Relaxed structures: Fm-3m Rb2PtCl6(111) on P63/mmc MoSe2(0001)

1 cell of Rb2PtCl6(111) on 4 of MoSe2(0001), with [01-1] along [11-20]; the film is strained by −4.8% and −4.8% in the plane and +3.1% along its normal. The learned potential PET-MAD placed the film on the substrate, for up to three pairs of terminations. DFT then relaxed up to 6 Å on each side of the interface, with the rest of the substrate held and the rest of the film rigid, and the same atoms of each slab alone.

The interface (24 Cl, 16 Mo, 4 Pt, 8 Rb and 32 Se atoms), relaxed in r2SCAN+rVV10:
84
Lattice="6.6199 0 0 -3.31 5.733 0 0 0 60.48" pbc="T T F"
Se 1.66 0.955 6.954
Se 4.97 0.955 6.954
Se 0.005 3.822 6.954
Se 3.315 3.822 6.954
Mo 0.003 1.91 8.609
Mo 3.313 1.91 8.609
Mo -1.652 4.777 8.609
Mo 1.658 4.777 8.609
Se 1.657 0.954 10.258
Se 4.967 0.954 10.258
Se 0.002 3.821 10.258
Se 3.312 3.821 10.258
Se 0 1.911 13.543
Se 3.31 1.911 13.543
Se -1.655 4.777 13.543
Se 1.655 4.777 13.543
Mo 1.655 0.956 15.202
Mo 4.965 0.956 15.202
Mo 0 3.822 15.202
Mo 3.31 3.822 15.202
Se 0 1.911 16.861
Se 3.31 1.911 16.861
Se -1.655 4.777 16.861
Se 1.655 4.777 16.861
Se 1.655 0.956 20.106
Se 4.965 0.956 20.106
Se 0 3.822 20.106
Se 3.31 3.822 20.106
Mo 0 1.911 21.765
Mo 3.31 1.911 21.765
Mo -1.655 4.777 21.765
Mo 1.655 4.777 21.765
Se 1.655 0.956 23.424
Se 4.965 0.956 23.424
Se 0 3.822 23.424
Se 3.31 3.822 23.424
Se 0.023 1.927 26.674
Se 3.333 1.922 26.676
Se -1.629 4.795 26.676
Se 1.674 4.795 26.676
Mo 1.673 0.974 28.335
Mo 4.993 0.974 28.335
Mo 0.023 3.832 28.335
Mo 3.333 3.837 28.322
Se 0.023 1.927 30.001
Se 3.333 1.929 29.982
Se -1.633 4.792 29.982
Se 1.68 4.793 29.982
Cl 1.716 0.971 33.201
Cl 4.981 0.97 33.195
Cl 0.039 3.876 33.201
Rb 3.349 3.851 33.213
Pt 3.351 0.03 34.556
Cl 3.354 1.901 35.939
Cl -1.577 4.829 35.943
Cl 1.663 4.828 35.939
Rb 0.043 1.942 36.067
Rb 3.356 0.034 38.894
Cl 0.041 0.073 39.004
Cl -1.573 2.886 39.006
Cl 1.667 2.873 39.003
Pt 0.045 1.944 40.383
Cl 1.661 0.998 41.759
Cl 5.044 1.013 41.764
Cl 0.052 3.817 41.762
Rb 3.353 3.853 41.872
Rb 0.046 1.945 44.75
Cl 3.35 1.984 44.86
Cl -1.643 4.784 44.859
Cl 1.737 4.797 44.862
Pt 3.355 3.855 46.24
Cl -1.649 2.909 47.615
Cl 1.734 2.924 47.62
Cl -3.258 5.728 47.618
Rb 3.353 0.031 47.728
Rb 3.358 3.857 50.585
Cl 1.739 0.97 50.737
Cl 4.977 0.969 50.734
Cl 0.049 3.898 50.737
Pt 3.359 0.036 52.127
Rb 0.051 1.95 53.468
Cl 3.361 1.917 53.497
Cl -1.58 4.83 53.498
Cl 1.678 4.83 53.497

The strained slab of Fm-3m Rb2PtCl6(111) alone (24 Cl, 4 Pt and 8 Rb atoms), relaxed in r2SCAN+rVV10:
36
Lattice="6.6199 0 0 -3.31 5.733 0 0 0 33.6" pbc="T T F"
Cl 1.738 0.978 6.645
Cl 4.994 0.978 6.646
Cl 0.056 3.892 6.645
Rb 3.366 3.86 6.659
Pt 3.366 0.038 8.006
Cl 3.365 1.907 9.393
Cl -1.563 4.837 9.393
Cl 1.673 4.837 9.393
Rb 0.055 1.949 9.535
Rb 3.362 0.039 12.382
Cl 0.046 0.079 12.492
Cl -1.567 2.892 12.495
Cl 1.673 2.879 12.491
Pt 0.051 1.95 13.872
Cl 1.667 1.004 15.248
Cl 5.05 1.019 15.252
Cl 0.058 3.823 15.251
Rb 3.359 3.859 15.361
Rb 0.052 1.95 18.239
Cl 3.356 1.99 18.348
Cl -1.637 4.79 18.348
Cl 1.743 4.803 18.351
Pt 3.361 3.861 19.728
Cl 0.058 0.001 21.107
Cl -1.643 2.915 21.104
Cl 1.74 2.93 21.108
Rb 3.359 0.037 21.217
Rb 3.363 3.863 24.073
Cl 1.745 0.976 24.226
Cl 4.983 0.975 24.223
Cl 0.055 3.903 24.226
Pt 3.365 0.042 25.615
Cl 3.367 1.923 26.986
Rb 0.057 1.955 26.956
Cl -1.574 4.835 26.987
Cl 1.684 4.836 26.986
